Relaxed structures: Pm-3m LaMg(100) on Fm-3m Cu(100)

2 cells of LaMg(100) on 5 of Cu(100), with [01-1] along [01-3]; the film is strained by +0.7% and +0.7% in the plane and −1.1% along its normal. The learned potential PET-MAD placed the film on the substrate, for up to three pairs of terminations. DFT then relaxed up to 6 Å on each side of the interface, with the rest of the substrate held and the rest of the film rigid, and the same atoms of each slab alone.

The interface (35 Cu, 6 La and 6 Mg atoms), relaxed in r2SCAN+rVV10:
47
Lattice="2.5239 5.0479 0 -5.0479 2.5239 0 0 0 35.84" pbc="T T F"
Cu -2.524 2.523 6.557
Cu 0 2.523 6.557
Cu -2.524 5.047 6.557
Cu 0 5.047 6.557
Cu -2.524 7.57 6.557
Cu -1.263 1.261 8.275
Cu -3.787 3.784 8.275
Cu -1.263 3.784 8.275
Cu 1.261 3.784 8.275
Cu -1.263 6.308 8.275
Cu 0.001 0.001 10.053
Cu -2.523 2.525 10.053
Cu 0.001 2.525 10.053
Cu -2.523 5.049 10.053
Cu 0.001 5.049 10.053
Cu -1.262 1.262 11.807
Cu -3.786 3.786 11.807
Cu -1.262 3.786 11.807
Cu 1.262 3.786 11.807
Cu -1.262 6.31 11.807
Cu -2.521 2.518 13.593
Cu -0.002 2.53 13.593
Cu -2.518 5.05 13.592
Cu 0 5.048 13.594
Cu 2.518 5.045 13.594
Cu -3.78 3.788 15.306
Cu -1.293 1.266 15.379
Cu -1.23 3.786 15.389
Cu 1.26 3.813 15.385
Cu -1.266 6.274 15.382
Cu -0.004 0.058 17.063
Cu -2.582 2.515 17.08
Cu 0.061 2.523 17.09
Cu -2.519 4.989 17.104
Cu 0.002 5.054 17.411
La -1.269 2.635 19.558
La -2.523 6.404 19.559
Mg -3.793 3.886 21.608
Mg 0.002 5.149 21.572
La -1.266 2.627 23.462
La -2.526 6.408 23.462
Mg -3.788 3.887 25.41
Mg -0.002 5.149 25.41
La -1.271 2.617 27.366
La -2.533 6.402 27.366
Mg -3.792 3.879 29.319
Mg -0.006 5.141 29.319

The strained slab of Pm-3m LaMg(100) alone (6 La and 6 Mg atoms), relaxed in r2SCAN+rVV10:
12
Lattice="2.5239 5.0479 0 -5.0479 2.5239 0 0 0 23.04" pbc="T T F"
La -1.261 2.624 6.719
La -2.523 6.41 6.719
Mg -3.785 3.885 8.542
Mg 0.001 5.147 8.542
La -1.26 2.623 10.439
La -2.522 6.409 10.439
Mg -3.784 3.886 12.402
Mg 0.002 5.148 12.402
La -1.267 2.616 14.359
La -2.529 6.402 14.359
Mg -3.788 3.878 16.311
Mg -0.002 5.14 16.311

The interface (35 Cu, 6 La and 6 Mg atoms), relaxed in r2SCAN+rVV10:
47
Lattice="2.5239 5.0479 0 -5.0479 2.5239 0 0 0 34.56" pbc="T T F"
Cu -2.524 2.523 6.64
Cu 0 2.523 6.64
Cu -2.524 5.047 6.64
Cu 0 5.047 6.64
Cu -2.524 7.57 6.64
Cu -1.263 1.261 8.358
Cu -3.787 3.784 8.358
Cu -1.263 3.784 8.358
Cu 1.261 3.784 8.358
Cu -1.263 6.308 8.358
Cu 0.001 0.001 10.135
Cu -2.523 2.525 10.135
Cu 0.001 2.525 10.135
Cu -2.523 5.049 10.135
Cu 0.001 5.049 10.135
Cu -1.262 1.262 11.889
Cu -3.786 3.786 11.889
Cu -1.262 3.786 11.889
Cu 1.262 3.786 11.889
Cu -1.262 6.31 11.889
Cu -5.044 2.523 13.665
Cu -2.527 2.523 13.665
Cu -0.002 2.523 13.67
Cu -2.523 5.047 13.657
Cu 0.003 5.048 13.67
Cu -1.26 1.261 15.437
Cu -3.797 3.781 15.446
Cu -1.281 3.795 15.418
Cu 1.283 3.773 15.418
Cu -1.248 6.314 15.445
Cu -2.51 2.52 17.24
Cu -0.077 2.585 17.185
Cu -2.522 5.048 17.184
Cu 0.08 4.984 17.179
Cu 2.517 5.051 17.237
Mg -3.94 4.025 19.047
Mg -1.098 6.069 19.045
La -1.429 3.091 20.386
La 1.438 4.488 20.36
Mg -4.204 4.199 22.271
Mg -0.863 5.881 22.273
La -1.921 3.138 24.369
La 1.865 4.4 24.369
Mg 0.608 1.874 26.285
Mg -0.655 5.66 26.285
La -1.917 3.134 28.107
La 1.869 4.396 28.107

The strained slab of Pm-3m LaMg(100) alone (6 La and 6 Mg atoms), relaxed in r2SCAN+rVV10:
12
Lattice="2.5239 5.0479 0 -5.0479 2.5239 0 0 0 23.04" pbc="T T F"
Mg 0.62 1.877 6.626
Mg -0.642 5.663 6.626
La -1.904 3.139 8.666
La 1.882 4.401 8.666
Mg 0.62 1.877 10.631
Mg -0.642 5.663 10.631
La -1.905 3.139 12.577
La 1.881 4.401 12.577
Mg 0.623 1.876 14.494
Mg -0.639 5.662 14.494
La -1.902 3.135 16.316
La 1.884 4.397 16.316
